Relaxed structures from a DFT study of a vacancy of Hf next to interstitial H in HfO2 (Pca21)

They can include metastable forms and reference structures, such as a clean host or a free molecule. Learned potentials proposed many of the starting structures, and made any amorphous part.

A periodic cell (HHf47O96, charge -1), relaxed in HSE06:
144
Lattice="-5.245 -10.0681 5.0615 -5.245 5.0341 -10.1229 5.245 -5.0341 -10.1229" pbc="T T T"
Hf -0.154 -1.102 -17.765
O -1.401 -4.828 -16.439
O -1.381 0.223 -16.425
O -0.697 -2.155 -15.897
Hf -2.455 -6.139 -15.161
Hf 0.181 -3.832 -15.186
Hf -2.422 -1.154 -15.181
H -5.113 -8.443 -13.854
O -3.876 -5.239 -13.894
O -1.238 -4.829 -13.915
O -3.824 -0.186 -13.913
O -1.194 0.192 -13.906
O -1.972 -7.219 -13.402
O -4.548 -2.865 -13.374
O 0.717 -2.847 -13.38
O -1.921 -2.165 -13.355
O -4.602 -7.96 -13.182
Hf 2.476 -3.889 -12.664
Hf -0.166 -1.171 -12.653
Hf -2.779 -8.959 -12.644
Hf -0.191 -6.208 -12.648
Hf -5.451 -6.149 -12.612
Hf -2.806 -3.841 -12.63
Hf -2.808 1.192 -12.63
O 3.695 -5.016 -11.517
O -1.408 -9.894 -11.366
O -4.053 -5.203 -11.367
O 1.136 -5.174 -11.399
O -1.451 -4.857 -11.385
O -4.038 -0.2 -11.381
O -1.416 0.185 -11.39
O -4.021 -10.268 -11.327
O -0.719 -7.21 -10.851
O -5.949 -2.184 -10.853
O -0.689 -2.175 -10.852
O -3.322 -7.895 -10.83
O -5.939 -7.177 -10.806
O -3.333 -2.858 -10.834
O 2.032 -2.856 -10.843
O -3.299 2.116 -10.785
Hf -2.431 -11.255 -10.077
Hf -5.056 -8.884 -10.107
Hf 0.182 -8.878 -10.119
Hf -2.466 -6.223 -10.11
Hf 2.83 -6.166 -10.104
Hf 0.159 -3.865 -10.123
Hf -5.088 -3.85 -10.091
Hf -2.457 -1.164 -10.123
Hf -5.07 1.173 -10.093
O 1.362 -5.234 -8.87
O -6.477 -4.861 -8.856
O -1.217 -4.842 -8.86
O -1.219 0.172 -8.87
O -3.806 -10.256 -8.814
O -1.189 -9.864 -8.829
O -3.841 -5.225 -8.846
O 3.936 -4.863 -8.809
O -3.836 -0.217 -8.846
O -6.455 0.163 -8.848
O 0.759 -2.826 -8.371
O -1.834 -12.26 -8.266
O -4.508 -7.903 -8.276
O 0.722 -7.888 -8.316
O -7.155 -7.215 -8.316
O -1.913 -7.217 -8.309
O 3.367 -7.232 -8.318
O -4.538 -2.874 -8.299
O -7.138 -2.209 -8.333
O -1.911 -2.2 -8.336
O -4.547 2.153 -8.284
Hf -0.037 -11.281 -7.633
Hf -2.758 -8.924 -7.552
Hf 2.474 -8.86 -7.582
Hf -5.422 -6.213 -7.587
Hf -0.168 -6.208 -7.599
Hf -8.096 -3.942 -7.62
Hf -2.795 -3.868 -7.581
Hf 2.486 -3.902 -7.635
Hf -5.437 -1.189 -7.579
Hf -0.194 -1.194 -7.599
Hf -2.807 1.184 -7.594
O -9.099 -5.376 -6.448
O -1.42 0.163 -6.354
O -4.065 -10.242 -6.303
O 1.232 -10.158 -6.334
O -1.399 -10.14 -6.285
O -4.02 -5.244 -6.318
O 1.225 -5.224 -6.335
O -1.405 -4.866 -6.325
O -6.626 -4.774 -6.312
O -4.052 -0.195 -6.316
O -8.832 -2.646 -5.959
O 0.222 -12.499 -5.907
O 1.922 -7.867 -5.755
O -0.735 -7.271 -5.829
O -5.957 -7.179 -5.799
O -3.369 -2.852 -5.802
O 1.922 -2.868 -5.793
O -6.061 -2.192 -5.773
O -0.72 -2.203 -5.824
O -3.301 -7.935 -5.749
O -3.302 2.156 -5.75
Hf -5.121 -8.857 -5.068
Hf 0.174 -8.89 -5.05
Hf -7.759 -6.159 -5.066
Hf -2.455 -6.206 -5.053
Hf -5.084 -3.867 -5.059
Hf -2.453 -1.18 -5.053
Hf -2.583 -11.214 -4.96
Hf 0.188 -3.847 -5.044
O -3.88 -10.23 -3.796
O -1.249 -9.85 -3.791
O -3.829 -5.209 -3.795
O -6.45 -4.855 -3.787
O -1.199 -4.865 -3.806
O -3.85 -0.207 -3.797
O -1.206 0.187 -3.843
O -9.014 -5.303 -3.69
O -1.885 -12.218 -3.266
O -4.534 -7.883 -3.272
O -1.907 -7.196 -3.26
O -1.907 -2.216 -3.31
O -7.126 -7.246 -3.245
O -4.565 -2.858 -3.249
O 0.708 -2.858 -3.243
Hf -2.8 -8.862 -2.538
Hf -5.423 -6.216 -2.522
Hf -0.168 -6.195 -2.525
Hf -2.792 -3.841 -2.513
Hf -0.167 -1.129 -2.458
O -4.033 -10.27 -1.31
O -1.423 -9.877 -1.266
O -4.041 -5.218 -1.254
O -1.419 -4.864 -1.264
O -3.325 -7.888 -0.786
O -5.952 -7.21 -0.726
O -3.336 -2.839 -0.732
O -0.691 -2.206 -0.71
Hf -5.079 -8.92 -0.051
Hf -2.462 -11.267 -0.006
Hf -2.449 -6.235 0.012
O -3.855 -10.255 1.19
O -3.811 -5.215 1.272
O -4.459 -7.886 1.645

A periodic cell (HHf47O96, charge -3), relaxed in HSE06:
144
Lattice="-5.245 -10.0681 5.0615 -5.245 5.0341 -10.1229 5.245 -5.0341 -10.1229" pbc="T T T"
Hf -0.186 -1.203 -17.681
O -1.383 -4.812 -16.43
O -1.422 0.208 -16.436
O -0.695 -2.116 -15.802
Hf -2.426 -6.198 -15.185
Hf 0.184 -3.839 -15.182
Hf -2.466 -1.161 -15.161
O -3.874 -0.157 -13.971
O -3.826 -5.219 -13.911
O -1.206 -4.84 -13.912
O -1.218 0.175 -13.912
O -4.545 -7.904 -13.367
O -1.931 -7.199 -13.36
O -4.546 -2.859 -13.346
O 0.69 -2.874 -13.316
O -1.935 -2.162 -13.341
Hf -2.803 -8.906 -12.654
Hf -5.411 -6.206 -12.65
Hf -0.172 -6.203 -12.654
Hf 2.447 -3.86 -12.643
Hf -2.806 -3.84 -12.625
Hf -0.186 -1.165 -12.638
Hf -2.852 1.171 -12.576
O -3.847 -0.376 -11.498
O -4.033 -10.261 -11.371
O -1.437 -9.884 -11.383
O -4.038 -5.237 -11.381
O 1.197 -5.215 -11.377
O -1.412 -4.853 -11.392
O 3.817 -4.875 -11.388
O -1.338 0.244 -11.377
O -3.267 2.266 -10.957
O -5.941 -7.214 -10.851
O -3.332 -7.903 -10.836
O -0.711 -7.205 -10.846
O -3.292 -2.932 -10.764
O 1.932 -2.872 -10.816
O -5.938 -2.194 -10.832
O -0.708 -2.157 -10.84
H -5.528 2.124 -10.481
Hf -2.458 -11.254 -10.101
Hf -5.091 -8.907 -10.107
Hf 0.151 -8.899 -10.125
Hf -2.461 -6.208 -10.125
Hf 2.767 -6.21 -10.092
Hf -5.072 -3.852 -10.092
Hf 0.151 -3.837 -10.122
Hf -2.5 -1.122 -10.123
O -1.235 -9.874 -8.852
O 1.388 -5.217 -8.865
O -6.457 -4.866 -8.854
O -1.217 -4.859 -8.873
O 4.004 -4.821 -8.865
O -1.201 0.178 -8.867
O -3.845 -10.264 -8.845
O -3.838 -5.248 -8.847
O -3.781 -0.3 -8.76
O -6.603 0.154 -8.817
O -1.919 -12.221 -8.264
O -4.531 -7.909 -8.301
O 0.71 -7.9 -8.326
O -7.128 -7.233 -8.346
O -1.915 -7.216 -8.321
O 3.29 -7.163 -8.268
O -4.558 -2.884 -8.279
O 0.712 -2.856 -8.318
O -7.14 -2.218 -8.324
O -1.884 -2.206 -8.286
O -4.539 2.162 -7.929
Hf -5.412 -1.081 -7.667
Hf -0.163 -11.237 -7.587
Hf -2.789 -8.901 -7.585
Hf 2.481 -8.925 -7.632
Hf -5.422 -6.222 -7.579
Hf -0.17 -6.214 -7.606
Hf 2.454 -3.861 -7.602
Hf -8.03 -3.85 -7.583
Hf -2.809 -3.847 -7.592
Hf -0.185 -1.169 -7.589
Hf -2.86 1.15 -7.604
O 1.215 -5.222 -6.359
O -1.404 -4.852 -6.352
O -4 -10.271 -6.32
O 1.238 -10.254 -6.328
O -1.386 -9.874 -6.322
O -9.302 -5.178 -6.337
O -4.032 -5.217 -6.324
O -6.664 -4.854 -6.328
O -4.033 -0.212 -6.276
O -1.406 0.19 -6.327
O -0.697 -12.241 -5.77
O -3.31 -7.901 -5.786
O 1.932 -7.897 -5.756
O -0.693 -7.205 -5.802
O -8.57 -2.851 -5.766
O -3.311 -2.877 -5.753
O 1.916 -2.855 -5.81
O -5.952 -2.162 -5.78
O -0.706 -2.158 -5.771
O -5.893 -7.173 -5.745
O -3.258 2.11 -5.619
Hf 0.162 -13.938 -5.053
Hf -2.44 -11.235 -5.054
Hf -5.068 -8.896 -5.055
Hf -7.717 -6.247 -5.063
Hf -2.441 -6.205 -5.057
Hf 0.17 -3.866 -5.083
Hf -5.086 -3.846 -5.068
Hf -2.455 -1.165 -5.054
Hf 0.197 -8.87 -5.042
O -3.819 -10.244 -3.792
O -1.196 -9.889 -3.798
O -9.102 -5.239 -3.794
O -3.844 -5.237 -3.799
O -6.462 -4.821 -3.782
O -1.224 -4.825 -3.837
O -3.835 -0.193 -3.769
O -1.205 0.195 -3.794
O -7.169 -7.216 -3.256
O -1.903 -7.232 -3.298
O -4.557 -2.857 -3.257
O 0.7 -2.839 -3.298
O -1.915 -12.232 -3.245
O -4.543 -7.899 -3.231
O -1.918 -2.16 -3.226
Hf -2.783 -8.873 -2.516
Hf -5.434 -6.208 -2.536
Hf -0.159 -6.144 -2.465
Hf -2.793 -3.877 -2.534
Hf -0.145 -1.172 -2.546
O -1.535 -4.98 -1.384
O -4.034 -10.256 -1.263
O -1.411 -9.893 -1.264
O -4.095 -5.192 -1.274
O -3.329 -7.89 -0.722
O -5.943 -7.189 -0.704
O -3.322 -2.865 -0.709
O -0.685 -2.098 -0.684
Hf -2.442 -11.261 0.012
Hf -5.067 -8.886 -0.01
Hf -2.426 -6.161 0.013
O -3.827 -10.255 1.263
O -3.906 -5.247 1.253
O -4.549 -7.903 1.821

A periodic cell (HHf47O96, charge -1), relaxed in DD-r2SCAN (21.2% exact exchange):
144
Lattice="-5.2256 -10.0338 5.043 -5.2256 5.0169 -10.086 5.2256 -5.0169 -10.086" pbc="T T T"
Hf -0.15 -1.094 -17.7
O -1.387 -4.805 -16.377
O -1.366 0.229 -16.365
O -3.303 -2.83 -15.805
O -0.686 -2.139 -15.825
Hf -2.446 -6.116 -15.104
Hf 0.181 -3.819 -15.126
Hf -2.412 -1.147 -15.123
O -1.237 -4.806 -13.862
O -3.815 -0.19 -13.86
O -1.195 0.199 -13.853
H -5.085 -8.407 -13.808
O -3.865 -5.225 -13.841
O -1.966 -7.187 -13.34
O -4.535 -2.861 -13.311
O 0.71 -2.843 -13.316
O -1.918 -2.148 -13.292
O -4.588 -7.938 -13.12
Hf -2.765 -8.927 -12.596
Hf -0.186 -6.184 -12.599
Hf -5.425 -6.126 -12.562
Hf 2.47 -3.875 -12.615
Hf -2.791 -3.828 -12.582
Hf -0.163 -1.163 -12.603
Hf -2.793 1.187 -12.583
O 3.691 -4.99 -11.471
O 1.143 -5.162 -11.353
O -3.995 -10.237 -11.285
O -1.392 -9.852 -11.322
O -4.026 -5.189 -11.323
O -1.434 -4.832 -11.341
O -4.012 -0.202 -11.338
O -1.4 0.192 -11.346
O -3.302 -7.872 -10.779
O -0.708 -7.176 -10.797
O -5.908 -7.144 -10.751
O -3.312 -2.853 -10.78
O 2.029 -2.852 -10.788
O -5.919 -2.167 -10.797
O -0.678 -2.158 -10.798
O -3.277 2.104 -10.732
Hf -5.035 -8.854 -10.068
Hf 0.185 -8.848 -10.079
Hf -2.454 -6.197 -10.071
Hf 2.822 -6.138 -10.066
Hf 0.162 -3.852 -10.084
Hf -5.068 -3.838 -10.052
Hf -2.445 -1.157 -10.084
Hf -5.05 1.169 -10.054
Hf -2.42 -11.212 -10.039
O -3.796 -10.223 -8.781
O -1.188 -9.825 -8.793
O -3.831 -5.21 -8.811
O 1.354 -5.219 -8.835
O -6.458 -4.836 -8.82
O -1.217 -4.818 -8.825
O 3.922 -4.838 -8.779
O -3.826 -0.22 -8.811
O -6.435 0.171 -8.813
O -1.219 0.179 -8.835
O 0.716 -7.866 -8.271
O -7.131 -7.182 -8.271
O -1.91 -7.184 -8.265
O 3.35 -7.195 -8.271
O -4.526 -2.869 -8.254
O 0.752 -2.822 -8.325
O -7.119 -2.191 -8.285
O -1.908 -2.183 -8.291
O -1.833 -12.208 -8.221
O -4.494 -7.881 -8.231
O -4.533 2.143 -8.241
Hf -0.037 -11.24 -7.599
Hf 2.469 -8.83 -7.552
Hf -5.4 -6.187 -7.556
Hf -0.164 -6.182 -7.568
Hf -8.067 -3.926 -7.585
Hf -2.782 -3.855 -7.551
Hf 2.48 -3.887 -7.603
Hf -0.189 -1.186 -7.568
Hf -2.793 1.18 -7.563
Hf -2.744 -8.893 -7.521
Hf -5.414 -1.182 -7.549
O -9.061 -5.358 -6.419
O -4.038 -10.212 -6.278
O -1.383 -10.095 -6.257
O 1.237 -10.129 -6.309
O -3.996 -5.229 -6.292
O 1.231 -5.21 -6.309
O -6.596 -4.752 -6.286
O -1.39 -4.841 -6.299
O -4.028 -0.197 -6.29
O -1.405 0.171 -6.329
O 0.209 -12.452 -5.864
O -8.803 -2.644 -5.915
O -0.724 -7.237 -5.793
O -5.925 -7.145 -5.762
O 1.923 -2.864 -5.756
O -3.348 -2.847 -5.767
O -0.709 -2.185 -5.79
O -3.28 -7.913 -5.713
O -6.031 -2.179 -5.738
O -3.281 2.143 -5.714
Hf 0.174 -8.862 -5.03
Hf -5.099 -8.828 -5.046
Hf -2.443 -6.182 -5.032
Hf -7.727 -6.137 -5.043
Hf -5.062 -3.854 -5.036
Hf 0.188 -3.834 -5.022
Hf -2.442 -1.171 -5.032
Hf -2.566 -11.175 -4.94
O -3.867 -10.2 -3.781
O -1.246 -9.812 -3.774
O -3.818 -5.196 -3.778
O -6.428 -4.832 -3.77
O -1.199 -4.842 -3.788
O -3.84 -0.21 -3.779
O -1.208 0.196 -3.828
O -8.984 -5.282 -3.679
O -1.901 -2.2 -3.286
O -1.881 -12.169 -3.239
O -4.52 -7.863 -3.244
O -7.103 -7.212 -3.217
O -1.903 -7.164 -3.233
O -4.549 -2.854 -3.223
O 0.702 -2.854 -3.217
Hf -2.786 -8.833 -2.525
Hf -5.398 -6.191 -2.51
Hf -0.163 -6.172 -2.512
Hf -2.777 -3.828 -2.501
Hf -0.164 -1.121 -2.448
O -4.006 -10.239 -1.302
O -1.406 -9.835 -1.257
O -1.403 -4.84 -1.256
O -4.015 -5.205 -1.246
O -3.304 -7.867 -0.767
O -5.921 -7.176 -0.708
O -3.315 -2.835 -0.716
O -0.681 -2.191 -0.695
Hf -2.451 -11.223 -0.002
Hf -5.058 -8.889 -0.048
Hf -2.439 -6.209 0.015
O -3.846 -10.224 1.192
O -3.801 -5.199 1.269
O -4.45 -7.864 1.654

A periodic cell (HHf47O96, charge -3), relaxed in DD-r2SCAN (21.2% exact exchange):
144
Lattice="-5.2256 -10.0338 5.043 -5.2256 5.0169 -10.086 5.2256 -5.0169 -10.086" pbc="T T T"
Hf -0.185 -1.199 -17.619
O -1.372 -4.791 -16.378
O -1.408 0.212 -16.382
O -3.296 -2.86 -15.812
O -0.687 -2.098 -15.728
Hf -2.419 -6.175 -15.134
Hf 0.183 -3.827 -15.136
Hf -2.46 -1.154 -15.109
O -3.821 -5.208 -13.865
O -1.21 -4.816 -13.868
O -3.87 -0.163 -13.922
O -1.225 0.183 -13.864
O -4.535 -7.886 -13.309
O -1.931 -7.167 -13.302
O -4.536 -2.857 -13.29
O 0.68 -2.873 -13.259
O -1.936 -2.146 -13.283
Hf -2.793 -8.878 -12.611
Hf -5.391 -6.183 -12.607
Hf -0.172 -6.179 -12.613
Hf -2.795 -3.829 -12.584
Hf 2.438 -3.849 -12.603
Hf -0.186 -1.159 -12.597
Hf -2.843 1.165 -12.532
O -3.829 -0.381 -11.46
O 3.812 -4.855 -11.35
O -1.399 -4.831 -11.355
O -4.01 -10.234 -11.333
O -1.424 -9.844 -11.345
O -4.015 -5.224 -11.344
O 1.201 -5.205 -11.341
O -1.328 0.246 -11.341
O -3.249 2.242 -10.901
O -3.315 -7.883 -10.788
O -5.914 -7.182 -10.801
O -0.703 -7.173 -10.798
O 1.931 -2.871 -10.768
O -5.912 -2.18 -10.785
O -0.698 -2.143 -10.792
O -3.273 -2.929 -10.717
H -5.526 2.1 -10.442
Hf -2.45 -11.214 -10.067
Hf -5.074 -8.879 -10.073
Hf 0.149 -8.871 -10.092
Hf -2.453 -6.184 -10.092
Hf 2.756 -6.188 -10.06
Hf -5.055 -3.84 -10.06
Hf 0.15 -3.827 -10.09
Hf -2.49 -1.118 -10.089
O -3.839 -10.234 -8.817
O -1.238 -9.836 -8.824
O -3.833 -5.236 -8.819
O 1.374 -5.206 -8.838
O -6.441 -4.841 -8.825
O -1.222 -4.835 -8.845
O 3.98 -4.8 -8.837
O -6.58 0.164 -8.795
O -1.203 0.183 -8.838
O -3.773 -0.297 -8.738
O -4.522 -7.89 -8.261
O 0.699 -7.88 -8.287
O -7.111 -7.199 -8.305
O -1.916 -7.184 -8.282
O 0.703 -2.855 -8.28
O -7.122 -2.198 -8.283
O -1.919 -12.172 -8.223
O 3.27 -7.13 -8.228
O -4.547 -2.878 -8.242
O -1.883 -2.19 -8.246
O -4.541 2.134 -7.868
Hf -0.162 -11.197 -7.562
Hf -2.78 -8.872 -7.56
Hf 2.472 -8.894 -7.608
Hf -5.403 -6.198 -7.555
Hf -0.17 -6.191 -7.582
Hf 2.445 -3.851 -7.578
Hf -7.999 -3.837 -7.559
Hf -2.799 -3.835 -7.569
Hf -0.182 -1.162 -7.565
Hf -5.392 -1.072 -7.645
Hf -2.847 1.142 -7.58
O -3.979 -10.242 -6.301
O 1.239 -10.224 -6.309
O -1.375 -9.835 -6.302
O -9.259 -5.169 -6.316
O -4.01 -5.205 -6.306
O 1.218 -5.21 -6.339
O -6.632 -4.832 -6.309
O -1.392 -4.829 -6.334
O -4.009 -0.22 -6.26
O -1.393 0.195 -6.309
O -3.293 -7.882 -5.756
O -0.686 -7.173 -5.773
O 1.914 -2.853 -5.78
O -5.925 -2.148 -5.751
O -0.688 -12.193 -5.739
O -5.867 -7.141 -5.714
O -3.293 -2.876 -5.723
O -8.533 -2.85 -5.735
O -0.698 -2.143 -5.741
O -3.236 2.093 -5.586
Hf 0.168 -3.854 -5.069
Hf -5.07 -3.835 -5.053
Hf 0.16 -13.894 -5.038
Hf -2.433 -11.197 -5.039
Hf -5.05 -8.867 -5.04
Hf 0.193 -8.842 -5.027
Hf -7.692 -6.225 -5.048
Hf -2.434 -6.18 -5.043
Hf -2.447 -1.16 -5.04
O -3.812 -10.215 -3.782
O -1.201 -9.85 -3.787
O -9.079 -5.232 -3.782
O -3.839 -5.225 -3.789
O -6.448 -4.801 -3.773
O -1.229 -4.802 -3.828
O -3.83 -0.197 -3.761
O -1.209 0.2 -3.784
O -1.902 -7.2 -3.279
O 0.691 -2.837 -3.279
O -1.915 -12.183 -3.224
O -4.533 -7.88 -3.209
O -7.153 -7.184 -3.232
O -4.548 -2.855 -3.236
O -1.918 -2.145 -3.204
Hf -2.771 -8.845 -2.509
Hf -5.415 -6.185 -2.529
Hf -0.16 -6.121 -2.461
Hf -2.783 -3.865 -2.529
Hf -0.146 -1.168 -2.537
O -1.522 -4.953 -1.38
O -4.01 -10.227 -1.262
O -1.398 -9.854 -1.263
O -4.072 -5.181 -1.272
O -3.31 -7.869 -0.71
O -5.915 -7.157 -0.691
O -3.305 -2.863 -0.697
O -0.676 -2.09 -0.669
Hf -2.436 -11.22 0.009
Hf -5.049 -8.857 -0.013
Hf -2.418 -6.135 0.007
O -3.897 -5.233 1.244
O -3.822 -10.224 1.256
O -4.539 -7.883 1.824

A periodic cell (HHf47O96, charge -1), relaxed in r2SCAN:
144
Lattice="-5.2462 -10.0603 5.0588 -5.2462 5.0301 -10.1176 5.2462 -5.0301 -10.1176" pbc="T T T"
Hf -0.151 -1.096 -17.758
O -1.396 -4.814 -16.426
O -1.375 0.231 -16.416
O -3.314 -2.836 -15.853
O -0.687 -2.145 -15.873
Hf -2.454 -6.129 -15.152
Hf 0.183 -3.828 -15.175
Hf -2.42 -1.15 -15.173
O -3.876 -5.24 -13.881
O -1.238 -4.816 -13.903
O -3.825 -0.192 -13.902
O -1.195 0.202 -13.896
H -5.114 -8.434 -13.846
O -1.975 -7.206 -13.38
O -4.554 -2.867 -13.352
O 0.712 -2.851 -13.356
O -1.926 -2.154 -13.333
O -4.607 -7.957 -13.161
Hf 2.482 -3.884 -12.656
Hf -2.776 -8.95 -12.638
Hf -0.187 -6.2 -12.64
Hf -5.447 -6.14 -12.604
Hf -2.803 -3.837 -12.623
Hf -0.163 -1.166 -12.645
Hf -2.806 1.191 -12.624
O 3.705 -5.001 -11.504
O -1.402 -9.876 -11.356
O -4.047 -5.204 -11.356
O 1.145 -5.177 -11.386
O -1.444 -4.843 -11.374
O -4.033 -0.204 -11.371
O -1.41 0.194 -11.38
O -4.015 -10.266 -11.32
O -3.313 -7.893 -10.813
O -5.929 -7.164 -10.784
O -0.708 -7.196 -10.83
O -3.323 -2.86 -10.813
O 2.042 -2.86 -10.821
O -5.94 -2.173 -10.831
O -0.678 -2.164 -10.831
O -3.289 2.112 -10.766
Hf -2.427 -11.242 -10.072
Hf -5.053 -8.877 -10.102
Hf 0.186 -8.872 -10.112
Hf -2.463 -6.214 -10.104
Hf 2.832 -6.156 -10.1
Hf 0.163 -3.861 -10.117
Hf -5.087 -3.847 -10.085
Hf -2.455 -1.159 -10.117
Hf -5.068 1.173 -10.088
O 1.365 -5.235 -8.861
O -1.216 -4.829 -8.851
O -1.219 0.181 -8.862
O -3.806 -10.251 -8.808
O -1.188 -9.849 -8.818
O -3.841 -5.226 -8.836
O -6.479 -4.848 -8.847
O 3.943 -4.846 -8.809
O -3.837 -0.222 -8.836
O -6.456 0.174 -8.839
O -4.513 -7.901 -8.257
O 0.718 -7.885 -8.297
O -7.162 -7.201 -8.296
O -1.919 -7.203 -8.29
O 3.362 -7.213 -8.295
O -4.546 -2.876 -8.279
O 0.753 -2.83 -8.349
O -7.148 -2.198 -8.311
O -1.918 -2.19 -8.316
O -4.552 2.151 -8.267
O -1.84 -12.242 -8.248
Hf -0.036 -11.273 -7.623
Hf 2.478 -8.853 -7.578
Hf -5.421 -6.205 -7.582
Hf -0.165 -6.199 -7.595
Hf -8.099 -3.939 -7.614
Hf -2.794 -3.865 -7.576
Hf 2.489 -3.899 -7.63
Hf -5.437 -1.184 -7.575
Hf -0.191 -1.19 -7.595
Hf -2.806 1.183 -7.589
Hf -2.754 -8.918 -7.546
O -9.103 -5.372 -6.437
O -4.059 -10.24 -6.297
O 1.238 -10.155 -6.326
O -1.392 -10.121 -6.276
O -4.018 -5.245 -6.31
O 1.231 -5.225 -6.327
O -1.4 -4.852 -6.317
O -6.627 -4.762 -6.304
O -4.049 -0.201 -6.307
O -1.416 0.172 -6.347
O 0.196 -12.489 -5.882
O -8.831 -2.653 -5.933
O -0.724 -7.255 -5.81
O -5.947 -7.165 -5.78
O -3.36 -2.854 -5.784
O 1.933 -2.872 -5.773
O -6.057 -2.185 -5.755
O -0.71 -2.192 -5.807
O -3.29 -7.934 -5.731
O -3.293 2.15 -5.732
Hf -5.118 -8.851 -5.066
Hf -7.757 -6.15 -5.063
Hf -5.082 -3.864 -5.055
Hf -2.575 -11.204 -4.957
Hf 0.176 -8.883 -5.047
Hf -2.453 -6.197 -5.049
Hf 0.19 -3.844 -5.04
Hf -2.452 -1.175 -5.049
O -3.878 -10.228 -3.792
O -1.247 -9.835 -3.784
O -3.83 -5.211 -3.788
O -1.199 -4.853 -3.799
O -6.45 -4.844 -3.781
O -3.85 -0.212 -3.788
O -1.206 0.197 -3.837
O -9.018 -5.296 -3.693
O -4.54 -7.883 -3.255
O -1.912 -2.206 -3.295
O -1.889 -12.202 -3.249
O -7.134 -7.231 -3.226
O -1.913 -7.183 -3.243
O -4.57 -2.861 -3.233
O 0.702 -2.86 -3.226
Hf -2.798 -8.855 -2.536
Hf -5.421 -6.208 -2.52
Hf -0.164 -6.187 -2.523
Hf -2.789 -3.838 -2.511
Hf -0.164 -1.123 -2.457
O -4.027 -10.269 -1.306
O -1.416 -9.86 -1.26
O -1.412 -4.85 -1.258
O -4.036 -5.222 -1.247
O -3.314 -7.889 -0.77
O -5.942 -7.196 -0.711
O -3.325 -2.842 -0.717
O -0.682 -2.195 -0.695
Hf -5.077 -8.914 -0.052
Hf -2.459 -11.254 -0.006
Hf -2.447 -6.226 0.013
O -3.857 -10.255 1.195
O -3.811 -5.216 1.276
O -4.469 -7.887 1.658
